Relaxed crystal structures

Ca3Ti2N6 (C2/m), relaxed in r2SCAN:
{"group": "C2/m", "cell": {"a": 21.234, "b": 3.658, "c": 3.911, "beta": 97.82}, "sites": [["Ca", "2a", 0, 0, 0], ["Ca", "4i", 0.3685, 0, 0.3365], ["Ti", "4i", 0.2163, 0, 0.2252], ["N", "4i", 0.1296, 0, 0.1611], ["N", "4i", 0.2419, 0, 0.744], ["N", "4i", 0.4774, 0, 0.3775]]}

Ca3ZnN4 (P4/nmm), relaxed in r2SCAN:
{"group": "P4/nmm", "origin": 2, "cell": {"a": 3.571, "c": 18.558}, "sites": [["Ca", "2c", 0.25, 0.25, 0.0866], ["Ca", "2c", 0.25, 0.25, 0.5585], ["Ca", "2c", 0.25, 0.25, 0.7738], ["Zn", "2c", 0.25, 0.25, 0.3313], ["N", "2c", 0.25, 0.25, 0.2329], ["N", "2c", 0.25, 0.25, 0.4296], ["N", "2c", 0.25, 0.25, 0.8986], ["N", "2c", 0.25, 0.25, 0.966]]}

Ca5Ni2N6 (I4/mmm), relaxed in r2SCAN:
{"group": "I4/mmm", "cell": {"a": 3.536, "c": 30.998}, "sites": [["Ca", "2a", 0, 0, 0], ["Ca", "4e", 0, 0, 0.2879], ["Ca", "4e", 0, 0, 0.4054], ["Ni", "4e", 0, 0, 0.152], ["N", "4e", 0, 0, 0.096], ["N", "4e", 0, 0, 0.2084], ["N", "4e", 0, 0, 0.4796]]}

Ca5Pd2N6 (I4/mmm), relaxed in PBE:
{"group": "I4/mmm", "cell": {"a": 3.589, "c": 31.134}, "sites": [["Ca", "2a", 0, 0, 0], ["Ca", "4e", 0, 0, 0.2879], ["Ca", "4e", 0, 0, 0.4081], ["Pd", "4e", 0, 0, 0.1473], ["N", "4e", 0, 0, 0.084], ["N", "4e", 0, 0, 0.2098], ["N", "4e", 0, 0, 0.4803]]}

Ca5Cu2N6 (I4/mmm), relaxed in r2SCAN:
{"group": "I4/mmm", "cell": {"a": 3.514, "c": 31.695}, "sites": [["Ca", "2a", 0, 0, 0], ["Ca", "4e", 0, 0, 0.2863], ["Ca", "4e", 0, 0, 0.4074], ["Cu", "4e", 0, 0, 0.1527], ["N", "4e", 0, 0, 0.0963], ["N", "4e", 0, 0, 0.2092], ["N", "4e", 0, 0, 0.4799]]}

Ca5Ir2N6 (I4/mmm), relaxed in PBE:
{"group": "I4/mmm", "cell": {"a": 3.648, "c": 30.7}, "sites": [["Ca", "2a", 0, 0, 0], ["Ca", "4e", 0, 0, 0.2903], ["Ca", "4e", 0, 0, 0.4062], ["Ir", "4e", 0, 0, 0.1502], ["N", "4e", 0, 0, 0.0903], ["N", "4e", 0, 0, 0.2109], ["N", "4e", 0, 0, 0.4794]]}

Ca5Ir2N6 (I4/mmm), relaxed in r2SCAN:
{"group": "I4/mmm", "cell": {"a": 3.625, "c": 30.665}, "sites": [["Ca", "2a", 0, 0, 0], ["Ca", "4e", 0, 0, 0.2902], ["Ca", "4e", 0, 0, 0.4064], ["Ir", "4e", 0, 0, 0.1504], ["N", "4e", 0, 0, 0.0907], ["N", "4e", 0, 0, 0.2108], ["N", "4e", 0, 0, 0.4793]]}

Ca5Os2N6 (I4/mmm), relaxed in PBE:
{"group": "I4/mmm", "cell": {"a": 3.611, "c": 31.349}, "sites": [["Ca", "2a", 0, 0, 0], ["Ca", "4e", 0, 0, 0.2907], ["Ca", "4e", 0, 0, 0.407], ["Os", "4e", 0, 0, 0.1515], ["N", "4e", 0, 0, 0.0937], ["N", "4e", 0, 0, 0.2107], ["N", "4e", 0, 0, 0.4796]]}

Sr2Ca5Ir3N8 (P4mm), relaxed in r2SCAN:
{"group": "P4mm", "cell": {"a": 3.72, "c": 21.524}, "sites": [["Ca", "1a", 0, 0, 0], ["Ca", "1a", 0, 0, 0.5917], ["Ca", "1b", 0.5, 0.5, 0.1328], ["Ca", "1b", 0.5, 0.5, 0.7057], ["Ca", "1b", 0.5, 0.5, 0.8677], ["Sr", "1a", 0, 0, 0.4235], ["Sr", "1b", 0.5, 0.5, 0.2998], ["Ir", "1a", 0, 0, 0.2102], ["Ir", "1a", 0, 0, 0.7901], ["Ir", "1b", 0.5, 0.5, 0.5093], ["N", "1a", 0, 0, 0.1254], ["N", "1a", 0, 0, 0.2962], ["N", "1a", 0, 0, 0.7042], ["N", "1a", 0, 0, 0.875], ["N", "1b", 0.5, 0.5, 0.0297], ["N", "1b", 0.5, 0.5, 0.4227], ["N", "1b", 0.5, 0.5, 0.5952], ["N", "1b", 0.5, 0.5, 0.9709]]}

Ba2Ca5Ir3N8 (P4mm), relaxed in r2SCAN:
{"group": "P4mm", "cell": {"a": 3.812, "c": 21.897}, "sites": [["Ca", "1a", 0, 0, 0], ["Ca", "1a", 0, 0, 0.6033], ["Ca", "1b", 0.5, 0.5, 0.1307], ["Ca", "1b", 0.5, 0.5, 0.7147], ["Ca", "1b", 0.5, 0.5, 0.8714], ["Ba", "1a", 0, 0, 0.4343], ["Ba", "1b", 0.5, 0.5, 0.3027], ["Ir", "1a", 0, 0, 0.2022], ["Ir", "1a", 0, 0, 0.7975], ["Ir", "1b", 0.5, 0.5, 0.5232], ["N", "1a", 0, 0, 0.1194], ["N", "1a", 0, 0, 0.2863], ["N", "1a", 0, 0, 0.7133], ["N", "1a", 0, 0, 0.8809], ["N", "1b", 0.5, 0.5, 0.0297], ["N", "1b", 0.5, 0.5, 0.4375], ["N", "1b", 0.5, 0.5, 0.6077], ["N", "1b", 0.5, 0.5, 0.9722]]}

Ca2IrN3 (I4mm), relaxed in PBE:
{"group": "I4mm", "cell": {"a": 3.688, "c": 13.947}, "sites": [["Ca", "2a", 0, 0, 0], ["Ca", "2a", 0, 0, 0.3089], ["Ir", "2a", 0, 0, 0.6956], ["N", "2a", 0, 0, 0.4763], ["N", "2a", 0, 0, 0.5672], ["N", "2a", 0, 0, 0.8277]]}

Sr2Ca5Ir3N10 (P4mm), relaxed in r2SCAN:
{"group": "P4mm", "cell": {"a": 3.717, "c": 23.109}, "sites": [["Ca", "1a", 0, 0, 0], ["Ca", "1a", 0, 0, 0.5774], ["Ca", "1b", 0.5, 0.5, 0.1251], ["Ca", "1b", 0.5, 0.5, 0.2757], ["Ca", "1b", 0.5, 0.5, 0.8767], ["Sr", "1a", 0, 0, 0.3988], ["Sr", "1b", 0.5, 0.5, 0.7014], ["Ir", "1a", 0, 0, 0.1988], ["Ir", "1a", 0, 0, 0.8095], ["Ir", "1b", 0.5, 0.5, 0.5067], ["N", "1a", 0, 0, 0.1197], ["N", "1a", 0, 0, 0.2786], ["N", "1a", 0, 0, 0.677], ["N", "1a", 0, 0, 0.7318], ["N", "1a", 0, 0, 0.8879], ["N", "1b", 0.5, 0.5, 0.0293], ["N", "1b", 0.5, 0.5, 0.3742], ["N", "1b", 0.5, 0.5, 0.4291], ["N", "1b", 0.5, 0.5, 0.5849], ["N", "1b", 0.5, 0.5, 0.9746]]}
